Relaxed structures: Rh3NiGa2

Films of Rh3NiGa2 with (11-20) faces were cut to different thicknesses. Each has the bulk's composition, and bare surfaces. Indices refer to the conventional cell of the ordered crystal (P-3m1). On the cubic axes of the simpler crystal in which Ni and Ga aren't told apart, (11-20) is of the type {110}. The in-plane lattice was held at the bulk's, and all atoms relaxed.

The (11-20) surface of Rh3NiGa2 (P-3m1), 4.2 Å film, spin-polarized, relaxed in r2SCAN:
12
Lattice="5.1519 0 0 0 7.2842 0 0 0 15.0921" pbc="T T F"
Ga 1.579 1.296 6.392
Ga 3.573 5.989 6.392
Rh 4.202 1.199 6.53
Rh 0.95 6.086 6.53
Ni 0 3.642 6.595
Rh 2.576 3.642 6.664
Rh 2.576 0 8.428
Ni 0 0 8.497
Rh 0.95 2.444 8.562
Rh 4.202 4.841 8.562
Ga 3.573 2.347 8.7
Ga 1.579 4.938 8.7

The (11-20) surface of Rh3NiGa2 (P-3m1), 4.2 Å film, spin-polarized, relaxed in PBEsol:
12
Lattice="5.1277 0 0 0 7.2476 0 0 0 15.0921" pbc="T T F"
Ga 1.482 1.285 6.34
Ga 3.646 5.963 6.34
Rh 4.082 1.272 6.53
Rh 1.046 5.976 6.53
Ni 0 3.624 6.66
Rh 2.564 3.624 6.704
Ni 0 0 8.432
Rh 2.564 0 8.388
Rh 1.046 2.352 8.562
Rh 4.082 4.896 8.562
Ga 3.646 2.339 8.752
Ga 1.482 4.909 8.752

The (11-20) surface of Rh3NiGa2 (P-3m1), 6.3 Å film, spin-polarized, relaxed in r2SCAN:
18
Lattice="5.1519 0 0 0 7.2842 0 0 0 17.1842" pbc="T T F"
Ga 1.588 1.268 6.431
Ga 3.564 6.016 6.431
Rh 4.202 1.189 6.548
Ni 0 3.642 6.474
Rh 0.95 6.095 6.548
Rh 2.576 3.642 6.638
Ni 0 0 8.592
Rh 2.576 0 8.592
Rh 0.837 2.423 8.592
Ga 3.486 2.398 8.592
Ga 1.666 4.886 8.592
Rh 4.315 4.861 8.592
Rh 2.576 3.642 10.547
Rh 4.202 1.189 10.636
Rh 0.95 6.095 10.636
Ni 0 3.642 10.71
Ga 1.588 1.268 10.754
Ga 3.564 6.016 10.754

The (11-20) surface of Rh3NiGa2 (P-3m1), 6.3 Å film, spin-polarized, relaxed in PBEsol:
18
Lattice="5.1277 0 0 0 7.2476 0 0 0 17.1842" pbc="T T F"
Ga 1.571 1.266 6.421
Ga 3.556 5.982 6.421
Ni 0 3.624 6.478
Rh 4.176 1.193 6.57
Rh 2.564 3.624 6.625
Rh 0.952 6.054 6.57
Ni 0 0 8.592
Rh 2.564 0 8.592
Rh 0.836 2.428 8.592
Ga 3.465 2.396 8.592
Rh 4.292 4.819 8.592
Ga 1.663 4.852 8.592
Rh 4.176 1.193 10.615
Rh 2.564 3.624 10.56
Rh 0.952 6.054 10.615
Ni 0 3.624 10.706
Ga 1.571 1.266 10.763
Ga 3.556 5.982 10.763

The (11-20) surface of Rh3NiGa2 (P-3m1), 8.4 Å film, spin-polarized, relaxed in r2SCAN:
24
Lattice="5.1519 0 0 0 7.2842 0 0 0 19.2764" pbc="T T F"
Ga 1.584 1.275 6.408
Ga 3.568 6.009 6.408
Ni 0 3.642 6.476
Rh 4.2 1.199 6.552
Rh 2.576 3.642 6.627
Rh 0.952 6.086 6.552
Ni 0 0 8.54
Rh 2.576 0 8.599
Rh 0.846 2.431 8.59
Ga 3.49 2.42 8.617
Ga 1.662 4.865 8.617
Rh 4.306 4.853 8.59
Ga 1.662 1.222 10.659
Rh 4.306 1.211 10.687
Ni 0 3.642 10.736
Rh 2.576 3.642 10.678
Rh 0.846 6.073 10.687
Ga 3.49 6.062 10.659
Rh 2.576 0 12.649
Rh 0.952 2.444 12.724
Rh 4.2 4.841 12.724
Ni 0 0 12.801
Ga 3.568 2.367 12.868
Ga 1.584 4.917 12.868

The (11-20) surface of Rh3NiGa2 (P-3m1), 8.4 Å film, spin-polarized, relaxed in PBEsol:
24
Lattice="5.1277 0 0 0 7.2476 0 0 0 19.2764" pbc="T T F"
Ga 1.507 1.288 6.405
Ga 3.621 5.959 6.405
Ni 0 3.624 6.488
Rh 4.111 1.223 6.568
Rh 1.017 6.024 6.568
Rh 2.564 3.624 6.651
Ni 0 0 8.502
Rh 2.564 0 8.562
Rh 0.834 2.434 8.619
Ga 3.466 2.414 8.643
Ga 1.662 4.834 8.643
Rh 4.294 4.814 8.619
Ga 1.662 1.21 10.633
Ga 3.466 6.037 10.633
Rh 4.294 1.19 10.658
Rh 2.564 3.624 10.714
Rh 0.834 6.058 10.658
Ni 0 3.624 10.774
Rh 2.564 0 12.626
Rh 1.017 2.401 12.709
Rh 4.111 4.847 12.709
Ni 0 0 12.788
Ga 3.621 2.336 12.871
Ga 1.507 4.912 12.871
